Relaxed crystal structures

Na4Cu3FeO8 (R-3m), relaxed in r2SCANh:
{"group": "R-3m", "cell": {"a": 5.934, "c": 15.806}, "sites": [["Na", "3a", 0, 0, 0], ["Na", "9e", 0.5, 0, 0], ["Cu", "9d", 0.5, 0, 0.5], ["Fe", "3b", 0, 0, 0.5], ["O", "6c", 0, 0, 0.2323], ["O", "18h", 0.1679, 0.8321, 0.5674]]}

Na4Cu3FeO8 (R-3m), relaxed in r2SCAN:
{"group": "R-3m", "cell": {"a": 5.967, "c": 15.831}, "sites": [["Na", "3a", 0, 0, 0], ["Na", "9e", 0.5, 0, 0], ["Cu", "9d", 0.5, 0, 0.5], ["Fe", "3b", 0, 0, 0.5], ["O", "6c", 0, 0, 0.2325], ["O", "18h", 0.1677, 0.8323, 0.5678]]}

Na4Cu3FeO8 (P2/m), relaxed in r2SCANh:
{"group": "P2/m", "cell": {"a": 5.986, "b": 5.545, "c": 5.858, "beta": 117.19}, "sites": [["Fe", "1a", 0, 0, 0], ["Cu", "1b", 0, 0.5, 0], ["Cu", "2j", 0.5, 0.2508, 0], ["Na", "2k", 0, 0.2517, 0.5], ["Na", "1g", 0.5, 0, 0.5], ["Na", "1h", 0.5, 0.5, 0.5], ["O", "2m", 0.302, 0, 0.8071], ["O", "2n", 0.3195, 0.5, 0.7925], ["O", "4o", 0.8183, 0.235, 0.7767]]}
